Relaxed crystal structures

Hf2Si3Bi2 (I4/mmm), relaxed in r2SCAN+rVV10:
{"group": "I4/mmm", "cell": {"a": 3.922, "c": 18.7}, "sites": [["Hf", "4e", 0, 0, 0.1435], ["Si", "2a", 0, 0, 0], ["Si", "4d", 0, 0.5, 0.25], ["Bi", "4e", 0, 0, 0.4174]]}

Hf2Si3Bi2 (Pmmn), relaxed in r2SCAN+rVV10:
{"group": "Pmmn", "origin": 2, "cell": {"a": 3.635, "b": 3.662, "c": 21.575}, "sites": [["Si", "2a", 0.25, 0.25, 0.0005], ["Hf", "2b", 0.25, 0.75, 0.0971], ["Si", "2b", 0.75, 0.25, 0.1332], ["Si", "2a", 0.75, 0.75, 0.2035], ["Hf", "2a", 0.25, 0.25, 0.2371], ["Bi", "2a", 0.75, 0.75, 0.334], ["Bi", "2a", 0.25, 0.25, 0.45]]}

Hf2Si3Bi2 (Cmcm), relaxed in r2SCAN+rVV10:
{"group": "Cmcm", "cell": {"a": 3.604, "b": 46.439, "c": 3.6}, "sites": [["Si", "4c", 0, 0.0167, 0.25], ["Hf", "4c", 0.5, 0.0332, 0.75], ["Si", "4c", 0.5, 0.0795, 0.25], ["Si", "4c", 0, 0.0793, 0.75], ["Hf", "4c", 0, 0.1234, 0.25], ["Bi", "4c", 0.5, 0.1633, 0.75], ["Bi", "4c", 0, 0.2293, 0.25]]}

Hf2Si3Bi2 (Pmmn), relaxed in r2SCAN+rVV10:
{"group": "Pmmn", "origin": 2, "cell": {"a": 3.607, "b": 3.634, "c": 23.268}, "sites": [["Si", "2a", 0.25, 0.25, 0.0003], ["Hf", "2b", 0.25, 0.75, 0.0904], ["Si", "2b", 0.75, 0.25, 0.1256], ["Si", "2a", 0.75, 0.75, 0.194], ["Hf", "2a", 0.25, 0.25, 0.2205], ["Bi", "2b", 0.75, 0.25, 0.3287], ["Bi", "2a", 0.75, 0.75, 0.4488]]}

Hf2Si3Bi2 (Pmmn), no spin, relaxed in r2SCAN+rVV10:
{"group": "Pmmn", "origin": 2, "cell": {"a": 3.661, "b": 3.62, "c": 22.905}, "sites": [["Si", "2a", 0.25, 0.25, 0], ["Hf", "2b", 0.25, 0.75, 0.0915], ["Si", "2b", 0.75, 0.25, 0.1271], ["Si", "2a", 0.75, 0.75, 0.1971], ["Hf", "2a", 0.25, 0.25, 0.223], ["Bi", "2b", 0.75, 0.25, 0.3326], ["Bi", "2b", 0.25, 0.75, 0.459]]}

Hf2Si3Bi2 (Pmm2), relaxed in r2SCAN+rVV10:
{"group": "Pmm2", "cell": {"a": 3.699, "b": 3.715, "c": 21.072}, "sites": [["Hf", "1a", 0, 0, 0], ["Si", "1d", 0.5, 0.5, 0.0353], ["Si", "1c", 0.5, 0, 0.1061], ["Hf", "1b", 0, 0.5, 0.1362], ["Hf", "1c", 0.5, 0, 0.2345], ["Si", "1b", 0, 0.5, 0.2642], ["Si", "1a", 0, 0, 0.3378], ["Hf", "1d", 0.5, 0.5, 0.3741], ["Si", "1b", 0, 0.5, 0.4717], ["Si", "1c", 0.5, 0, 0.4711], ["Bi", "1a", 0, 0, 0.579], ["Bi", "1d", 0.5, 0.5, 0.6897], ["Bi", "1a", 0, 0, 0.7824], ["Bi", "1d", 0.5, 0.5, 0.9035]]}

Hf2Si3 (Pmmn), no spin, relaxed in r2SCAN+rVV10:
{"group": "Pmmn", "origin": 2, "cell": {"a": 3.679, "b": 3.654, "c": 12.181}, "sites": [["Si", "2a", 0.25, 0.25, 0.0004], ["Hf", "2b", 0.25, 0.75, 0.1725], ["Si", "2b", 0.75, 0.25, 0.2356], ["Si", "2a", 0.75, 0.75, 0.3628], ["Hf", "2a", 0.25, 0.25, 0.4149]]}

Hf2Si3Bi2 (Cmcm), relaxed in r2SCAN+rVV10:
{"group": "Cmcm", "cell": {"a": 3.683, "b": 213.363, "c": 3.661}, "sites": [["Si", "4c", 0, 0.0037, 0.25], ["Hf", "4c", 0.5, 0.0071, 0.75], ["Si", "4c", 0.5, 0.017, 0.25], ["Si", "4c", 0, 0.017, 0.75], ["Hf", "4c", 0, 0.0268, 0.25], ["Si", "4c", 0.5, 0.0304, 0.75], ["Si", "4c", 0.5, 0.0376, 0.25], ["Hf", "4c", 0, 0.0406, 0.75], ["Hf", "4c", 0.5, 0.0503, 0.25], ["Si", "4c", 0, 0.0533, 0.75], ["Si", "4c", 0, 0.0605, 0.25], ["Hf", "4c", 0.5, 0.0641, 0.75], ["Si", "4c", 0.5, 0.074, 0.25], ["Si", "4c", 0, 0.074, 0.75], ["Hf", "4c", 0, 0.0838, 0.25], ["Si", "4c", 0.5, 0.0874, 0.75], ["Si", "4c", 0.5, 0.0946, 0.25], ["Hf", "4c", 0, 0.0976, 0.75], ["Hf", "4c", 0.5, 0.1073, 0.25], ["Si", "4c", 0, 0.1103, 0.75], ["Si", "4c", 0, 0.1176, 0.25], ["Hf", "4c", 0.5, 0.121, 0.75], ["Si", "4c", 0.5, 0.1311, 0.25], ["Si", "4c", 0, 0.1311, 0.75], ["Hf", "4c", 0, 0.1405, 0.25], ["Bi", "4c", 0.5, 0.1488, 0.75], ["Bi", "4c", 0, 0.1621, 0.25], ["Bi", "4c", 0.5, 0.1712, 0.75], ["Bi", "4c", 0, 0.183, 0.25], ["Bi", "4c", 0.5, 0.1927, 0.75], ["Bi", "4c", 0, 0.2036, 0.25], ["Bi", "4c", 0.5, 0.2137, 0.75], ["Bi", "4c", 0, 0.2241, 0.25], ["Bi", "4c", 0.5, 0.2346, 0.75], ["Bi", "4c", 0, 0.2447, 0.25]]}

Hf2Si3Bi2 (P-1), relaxed in r2SCAN+rVV10:
{"group": "P-1", "cell": {"a": 5.162, "b": 5.152, "c": 46.181, "alpha": 92.33, "beta": 87.67, "gamma": 90.57}, "sites": [["Hf", "2i", 0.2418, 0.008, 0.0224], ["Hf", "2i", 0.7417, 0.508, 0.0224], ["Si", "2i", 0.7367, 0.0131, 0.0364], ["Si", "2i", 0.2367, 0.5132, 0.0364], ["Si", "2i", 0.4747, 0.7752, 0.07], ["Si", "2i", -0.0254, 0.2751, 0.07], ["Hf", "2i", 0.4685, 0.2812, 0.0869], ["Hf", "2i", -0.0313, 0.7812, 0.0869], ["Si", "2i", 0.202, 0.0475, 0.1325], ["Si", "2i", 0.7021, 0.5482, 0.1325], ["Si", "2i", 0.7019, 0.0468, 0.1327], ["Si", "2i", 0.2016, 0.5472, 0.1327], ["Hf", "2i", 0.4358, 0.8142, 0.1782], ["Hf", "2i", -0.064, 0.3131, 0.1782], ["Si", "2i", 0.4294, 0.3195, 0.1952], ["Si", "2i", -0.0716, 0.8194, 0.1952], ["Si", "2i", 0.1622, 0.0801, 0.2286], ["Si", "2i", 0.6646, 0.5797, 0.2291], ["Hf", "2i", 0.6538, 0.0844, 0.244], ["Hf", "2i", 0.1579, 0.5847, 0.2431], ["Bi", "2i", 0.0709, 0.0871, 0.29], ["Bi", "2i", 0.5539, 0.5876, 0.2923], ["Bi", "2i", 0.779, 0.1869, 0.3621], ["Bi", "2i", 0.1292, 0.6568, 0.3468], ["Bi", "2i", 0.1105, 1.1677, 0.4176], ["Bi", "2i", 0.4631, 0.6249, 0.4], ["Bi", "2i", 0.762, 0.4897, 0.4626], ["Bi", "2i", 0.2095, 0.8403, 0.4827]]}

Hf2Si3Bi2 (P21/m), relaxed in r2SCAN+rVV10:
{"group": "P2_1/m", "cell": {"a": 7.315, "b": 3.64, "c": 44.491, "beta": 91.12}, "sites": [["Hf", "2e", 0.1143, 0.25, 0.4101], ["Hf", "2e", 0.1467, 0.25, 0.6843], ["Hf", "2e", 0.3439, 0.25, 0.2475], ["Hf", "2e", 0.3778, 0.25, 0.5232], ["Hf", "2e", 0.6142, 0.25, 0.4101], ["Hf", "2e", 0.6468, 0.25, 0.6844], ["Hf", "2e", 0.8445, 0.25, 0.2482], ["Hf", "2e", 0.8778, 0.25, 0.5232], ["Si", "2e", 0.101, 0.25, 0.2982], ["Si", "2e", 0.1337, 0.25, 0.5725], ["Si", "2e", 0.3587, 0.25, 0.3627], ["Si", "2e", 0.3705, 0.25, 0.4623], ["Si", "2e", 0.3916, 0.25, 0.6371], ["Si", "2e", 0.4034, 0.25, 0.7363], ["Si", "2e", 0.6009, 0.25, 0.2981], ["Si", "2e", 0.6337, 0.25, 0.5725], ["Si", "2e", 0.8588, 0.25, 0.3627], ["Si", "2e", 0.8705, 0.25, 0.4623], ["Si", "2e", 0.8912, 0.25, 0.6371], ["Si", "2e", 0.9037, 0.25, 0.7362], ["Bi", "2e", 0.2968, 0.25, 0.012], ["Bi", "2e", 0.3388, 0.25, 0.1461], ["Bi", "2e", 0.421, 0.25, 0.7997], ["Bi", "2e", 0.5262, 0.25, 0.0809], ["Bi", "2e", 0.8138, 0.25, 0.1339], ["Bi", "2e", 0.8964, 0.25, 0.0394], ["Bi", "2e", 0.9046, 0.25, 0.9028], ["Bi", "2e", 0.9245, 0.25, 0.7994]]}

Hf2Si3Bi2 (P1), relaxed in r2SCAN+rVV10:
{"group": "P1", "cell": {"a": 5.168, "b": 5.168, "c": 63.653, "alpha": 89.67, "beta": 91.51, "gamma": 90.45}, "sites": [["Hf", "1a", 0.25, 0, 0.0163], ["Hf", "1a", 0.7499, 0.4999, 0.0163], ["Si", "1a", 0.7532, -0.0008, 0.0264], ["Si", "1a", 0.2532, 0.4993, 0.0264], ["Si", "1a", 0.5112, 0.7476, 0.0507], ["Si", "1a", 0.0111, 0.2475, 0.0507], ["Hf", "1a", 0.5151, 0.2467, 0.0629], ["Hf", "1a", 0.0151, 0.7467, 0.0629], ["Si", "1a", 0.2756, -0.0057, 0.0959], ["Si", "1a", 0.7758, 0.495, 0.0959], ["Si", "1a", 0.7756, -0.0064, 0.0961], ["Si", "1a", 0.2754, 0.494, 0.0961], ["Hf", "1a", 0.5363, 0.7427, 0.1289], ["Hf", "1a", 0.0369, 0.241, 0.129], ["Si", "1a", 0.5404, 0.2408, 0.1412], ["Si", "1a", 0.0391, 0.7405, 0.1412], ["Si", "1a", 0.2933, -0.0122, 0.1653], ["Si", "1a", 0.796, 0.4869, 0.1657], ["Hf", "1a", 0.7944, -0.0145, 0.1766], ["Hf", "1a", 0.2972, 0.4865, 0.1758], ["Bi", "1a", 0.248, 0.9707, 0.2096], ["Bi", "1a", 0.7296, 0.4702, 0.2113], ["Bi", "1a", 0.3257, 0.5098, 0.2502], ["Bi", "1a", 0.9879, 0.032, 0.2618], ["Bi", "1a", 0.6942, 0.4612, 0.2885], ["Bi", "1a", 0.3556, -0.0049, 0.3016], ["Bi", "1a", 1.0281, 0.2998, 0.3335], ["Bi", "1a", 0.4821, 0.6358, 0.3495], ["Bi", "1a", 0.0727, 0.9446, 0.3728], ["Bi", "1a", 0.5266, 0.2791, 0.3893], ["Bi", "1a", 0.1943, 0.6012, 0.4187], ["Bi", "1a", 0.8721, 0.152, 0.4362], ["Bi", "1a", 0.5657, 0.5784, 0.4579], ["Bi", "1a", 0.2413, 0.1339, 0.4761], ["Bi", "1a", 0.9277, 0.4953, 0.5038], ["Bi", "1a", 0.3813, 0.8109, 0.5226], ["Bi", "1a", 0.9529, 0.1297, 0.5429], ["Bi", "1a", 0.3853, 0.4596, 0.5633], ["Bi", "1a", -0.002, 0.7777, 0.5881], ["Bi", "1a", 0.6989, 0.3109, 0.6094], ["Bi", "1a", 0.4011, 0.7936, 0.6238], ["Bi", "1a", -0.1095, 0.276, 0.6554], ["Si", "1a", 0.3838, 0.7717, 0.667], ["Hf", "1a", 0.394, 0.2724, 0.6798], ["Hf", "1a", -0.1115, 0.7735, 0.6798], ["Si", "1a", 0.1515, 0.0206, 0.7122], ["Si", "1a", 0.6513, 0.5209, 0.7122], ["Si", "1a", 0.6511, 0.0201, 0.7122], ["Si", "1a", 0.1515, 0.5209, 0.7121], ["Hf", "1a", 0.4121, 0.7682, 0.7457], ["Hf", "1a", -0.0877, 0.2683, 0.7457], ["Si", "1a", 0.416, 0.2675, 0.7574], ["Si", "1a", -0.0839, 0.7675, 0.7574], ["Si", "1a", 0.1738, 0.016, 0.7818], ["Si", "1a", 0.6741, 0.5157, 0.7818], ["Hf", "1a", 0.6772, 0.015, 0.7921], ["Hf", "1a", 0.1774, 0.5153, 0.7921], ["Hf", "1a", 0.1878, 0.013, 0.8245], ["Hf", "1a", 0.6878, 0.513, 0.8245], ["Si", "1a", 0.6911, 0.0123, 0.8346], ["Si", "1a", 0.1911, 0.5123, 0.8346], ["Si", "1a", 0.449, 0.7607, 0.8589], ["Si", "1a", -0.051, 0.2607, 0.8589], ["Hf", "1a", 0.4529, 0.2599, 0.871], ["Hf", "1a", -0.047, 0.7598, 0.871], ["Si", "1a", 0.2137, 0.0076, 0.904], ["Si", "1a", 0.7137, 0.5077, 0.904], ["Si", "1a", 0.7137, 0.0076, 0.9042], ["Si", "1a", 0.2137, 0.5076, 0.9042], ["Hf", "1a", 0.4744, 0.7554, 0.9372], ["Hf", "1a", -0.0255, 0.2553, 0.9372], ["Si", "1a", 0.4784, 0.2545, 0.9494], ["Si", "1a", -0.0216, 0.7546, 0.9494], ["Si", "1a", 0.2364, 0.0028, 0.9737], ["Si", "1a", 0.7363, 0.5028, 0.9737], ["Hf", "1a", 0.7397, 0.0021, 0.9838], ["Hf", "1a", 0.2396, 0.5021, 0.9838]]}

Hf2Si3Bi2 (P21/m), relaxed in r2SCAN+rVV10:
{"group": "P2_1/m", "cell": {"a": 4.978, "b": 5.053, "c": 12.479, "beta": 95.42}, "sites": [["Si", "4f", 0.2489, -0.0004, -0.0022], ["Hf", "2e", 0.5277, 0.25, 0.1697], ["Hf", "2e", 0.0554, 0.75, 0.1702], ["Si", "2e", 0.5745, 0.75, 0.2513], ["Bi", "2e", 0.0308, 0.25, 0.3234], ["Bi", "2e", 0.3448, 0.75, 0.4392]]}

Hf2Si3Bi2 (Pm), relaxed in r2SCAN+rVV10:
{"group": "Pm", "cell": {"a": 7.363, "b": 3.646, "c": 61.288, "beta": 88.15}, "sites": [["Bi", "1a", 0.3175, 0, 0.1405], ["Bi", "1b", 0.8104, 0.5, 0.1486], ["Hf", "1a", 0.0492, 0, 0.1805], ["Hf", "1a", 0.5639, 0, 0.1807], ["Si", "1b", 0.8035, 0.5, 0.1936], ["Si", "1b", 0.3043, 0.5, 0.1872], ["Si", "1a", 0.2958, 0, 0.2144], ["Si", "1a", 0.7952, 0, 0.2182], ["Hf", "1b", 0.0452, 0.5, 0.2293], ["Hf", "1b", 0.5383, 0.5, 0.2291], ["Si", "1a", 0.0335, 0, 0.2634], ["Si", "1a", 0.5323, 0, 0.2633], ["Si", "1b", 0.2828, 0.5, 0.2635], ["Si", "1b", 0.7829, 0.5, 0.2635], ["Hf", "1a", 0.2738, 0, 0.2978], ["Hf", "1a", 0.7737, 0, 0.2977], ["Si", "1b", 0.0203, 0.5, 0.3102], ["Si", "1b", 0.5205, 0.5, 0.3103], ["Si", "1a", 0.0136, 0, 0.3356], ["Si", "1a", 0.5135, 0, 0.3356], ["Hf", "1b", 0.2608, 0.5, 0.346], ["Hf", "1b", 0.7608, 0.5, 0.346], ["Hf", "1a", 0.0017, 0, 0.3798], ["Hf", "1a", 0.5017, 0, 0.3798], ["Si", "1b", 0.2489, 0.5, 0.3902], ["Si", "1b", 0.7489, 0.5, 0.3902], ["Si", "1a", 0.2421, 0, 0.4155], ["Si", "1a", 0.7421, 0, 0.4155], ["Hf", "1b", -0.0112, 0.5, 0.4281], ["Hf", "1b", 0.4887, 0.5, 0.4281], ["Si", "1a", -0.0204, 0, 0.4624], ["Si", "1a", 0.4795, 0, 0.4623], ["Si", "1b", 0.2296, 0.5, 0.4625], ["Si", "1b", 0.7295, 0.5, 0.4625], ["Hf", "1a", 0.2204, 0, 0.4967], ["Hf", "1a", 0.7203, 0, 0.4967], ["Si", "1b", -0.033, 0.5, 0.5093], ["Si", "1b", 0.467, 0.5, 0.5093], ["Si", "1a", -0.0398, 0, 0.5346], ["Si", "1a", 0.4602, 0, 0.5346], ["Hf", "1b", 0.2074, 0.5, 0.545], ["Hf", "1b", 0.7074, 0.5, 0.545], ["Hf", "1a", -0.0516, 0, 0.5787], ["Hf", "1a", 0.4483, 0, 0.5787], ["Si", "1b", 0.1956, 0.5, 0.5893], ["Si", "1b", 0.6954, 0.5, 0.5893], ["Si", "1a", 0.1888, 0, 0.6147], ["Si", "1a", 0.6886, 0, 0.6147], ["Hf", "1b", -0.0642, 0.5, 0.6267], ["Hf", "1b", 0.4351, 0.5, 0.6268], ["Si", "1a", -0.0731, 0, 0.6612], ["Si", "1a", 0.4262, 0, 0.662], ["Si", "1b", 0.1772, 0.5, 0.6616], ["Si", "1b", 0.6751, 0.5, 0.6615], ["Hf", "1a", 0.1618, 0, 0.6955], ["Hf", "1a", 0.6723, 0, 0.6951], ["Si", "1b", -0.0869, 0.5, 0.7057], ["Bi", "1b", 0.4128, 0.5, 0.7232], ["Bi", "1b", -0.04, 0.5, 0.7498], ["Bi", "1a", 0.1653, 0, 0.7877], ["Bi", "1b", 0.5822, 0.5, 0.7735], ["Bi", "1a", -0.2222, 0, 0.8097], ["Bi", "1b", 0.309, 0.5, 0.8281], ["Bi", "1a", 0.5692, 0, 0.858], ["Bi", "1b", -0.022, 0.5, 0.8603], ["Bi", "1a", 0.205, 0, 0.8915], ["Bi", "1b", 0.6683, 0.5, 0.9068], ["Bi", "1a", -0.06, 0, 0.9321], ["Bi", "1b", 0.3672, 0.5, 0.9432], ["Bi", "1a", 0.599, 0, 0.9736], ["Bi", "1b", 0.045, 0.5, 0.9883], ["Bi", "1a", 0.3223, 0, 0.0124], ["Bi", "1b", 0.7547, 0.5, 0.0255], ["Bi", "1a", 0.9794, 0, 0.0576], ["Bi", "1b", 0.431, 0.5, 0.0687], ["Bi", "1a", 0.6889, 0, 0.0948], ["Bi", "1b", 0.1356, 0.5, 0.1044]]}

Hf2Si3Bi2 (P21/c), relaxed in r2SCAN+rVV10:
{"group": "P2_1/c", "cell": {"a": 44.338, "b": 3.657, "c": 7.43, "beta": 89.88}, "sites": [["Hf", "4e", 0.032, 0.25, -0.0004], ["Hf", "4e", 0.0784, 0.75, 0.2491], ["Hf", "4e", 0.1446, 0.25, 0.2482], ["Hf", "4e", 0.2392, 0.7503, -0.0032], ["Si", "4e", 0.0176, 0.75, 0.2498], ["Si", "4e", 0.0929, 0.25, -0.0011], ["Si", "4e", 0.1279, 0.75, -0.0016], ["Si", "4e", 0.1924, 0.2499, -0.0023], ["Si", "4e", 0.1922, 0.75, 0.2477], ["Si", "4e", 0.2567, 0.2496, 0.2471], ["Bi", "4e", 0.3018, 0.2467, -0.0037], ["Bi", "4e", 0.3695, 0.5243, 0.2502], ["Bi", "4e", 0.4157, 0.0207, 0.4491], ["Bi", "4e", 0.4764, 0.5133, 0.6489]]}
